Relaxed structures from a DFT study of gaseous WF5(NHtBu); name: (tert-butylamido)pentafluorotungsten

They can include metastable forms and fragments. An ion may have rearranged or come apart. Learned potentials proposed many of the starting structures.

The cation of WF5(NHtBu) (4 C, 5 F, 10 H, 1 N and 1 W atoms, charge +1, doublet), relaxed in ωB97X-D3(BJ):
21
pbc="F F F"
W -2.166 0.427 -1.23
F -1.028 -0.088 -2.547
F -3.008 0.991 0.285
F -3.671 0.247 -2.205
F -2.149 -1.265 -0.561
F -1.861 2.169 -1.66
C 1.94 0.846 0.577
C 0.729 -0.077 0.36
C 1.031 -1.191 -0.642
C 0.273 -0.679 1.737
N -0.402 0.731 -0.028
H 2.252 1.309 -0.371
H 1.722 1.637 1.312
H 2.78 0.25 0.961
H 1.313 -0.775 -1.62
H 1.884 -1.774 -0.266
H 0.189 -1.883 -0.769
H 1.124 -1.268 2.11
H 0.042 0.109 2.468
H -0.595 -1.341 1.615
H -0.396 1.625 0.471

The anion of WF5(NHtBu) (4 C, 5 F, 10 H, 1 N and 1 W atoms, charge -1, doublet), relaxed in ωB97X-D3(BJ):
21
pbc="F F F"
W -2.056 0.43 -1.04
F -1.425 -0.011 -2.763
F -2.933 0.772 0.597
F -3.857 0.206 -1.792
F -2.005 -1.452 -0.582
F -2.076 2.31 -1.481
C 1.946 0.816 0.702
C 0.736 -0.06 0.348
C 1.177 -1.183 -0.604
C 0.145 -0.66 1.634
N -0.273 0.776 -0.314
H 2.383 1.261 -0.208
H 1.648 1.633 1.38
H 2.73 0.223 1.204
H 1.59 -0.754 -1.531
H 1.947 -1.821 -0.133
H 0.315 -1.808 -0.874
H 0.891 -1.284 2.157
H -0.183 0.144 2.312
H -0.73 -1.279 1.393
H 0.031 1.739 -0.406

The neutral form of WF4(NHtBu) (4 C, 4 F, 10 H, 1 N and 1 W atoms, doublet), relaxed in ωB97X-D3(BJ):
20
pbc="F F F"
W 2.126 1.152 0.245
F 2.114 2.107 1.893
F 3.359 -0.033 0.95
F 2.263 0.245 -1.424
F 2.079 2.756 -0.675
C 0.024 -1.68 -0.173
C -0.588 -0.284 -0.016
C -0.938 0.321 -1.38
C -1.835 -0.35 0.871
N 0.387 0.602 0.68
H 0.301 -2.093 0.809
H -0.701 -2.361 -0.644
H 0.922 -1.646 -0.807
H -1.691 -0.302 -1.887
H -1.35 1.335 -1.258
H -0.05 0.377 -2.024
H -1.593 -0.767 1.862
H -2.596 -0.995 0.408
H -2.276 0.652 1.006
H 0.043 0.965 1.565

The cation of WF4(NHtBu) (4 C, 4 F, 10 H, 1 N and 1 W atoms, charge +1, singlet), relaxed in ωB97X-D3(BJ):
20
pbc="F F F"
W 2.097 1.051 0.422
F 2.38 1.704 2.103
F 2.846 -0.505 0.982
F 2.586 0.523 -1.257
F 2.42 2.755 -0.118
C 0.172 -1.551 -0.222
C -0.641 -0.267 -0.095
C -1.187 0.206 -1.442
C -1.729 -0.391 0.97
N 0.284 0.858 0.395
H 0.598 -1.864 0.743
H -0.5 -2.353 -0.56
H 0.971 -1.469 -0.976
H -1.89 -0.551 -1.823
H -1.735 1.156 -1.346
H -0.382 0.327 -2.182
H -1.307 -0.674 1.945
H -2.437 -1.175 0.662
H -2.298 0.546 1.079
H -0.247 1.674 0.719

The anion of WF4(NHtBu) (4 C, 4 F, 10 H, 1 N and 1 W atoms, charge -1, triplet), relaxed in ωB97X-D3(BJ):
20
pbc="F F F"
W 1.114 0.416 2.127
F 2.985 -0.017 2.148
F -0.048 0.524 3.653
F 1.519 2.384 2.234
F 0.746 -1.567 2.103
C -1.532 -0.712 0.007
C -0.302 -0.024 -0.604
C 0.699 -1.084 -1.086
C -0.731 0.861 -1.782
N 0.337 0.831 0.408
H -2.254 0.044 0.357
H -2.031 -1.363 -0.733
H -1.222 -1.322 0.868
H 1.587 -0.598 -1.523
H 1.024 -1.698 -0.233
H 0.246 -1.742 -1.848
H 0.142 1.366 -2.227
H -1.446 1.632 -1.448
H -1.217 0.26 -2.569
H 0.385 1.81 0.149
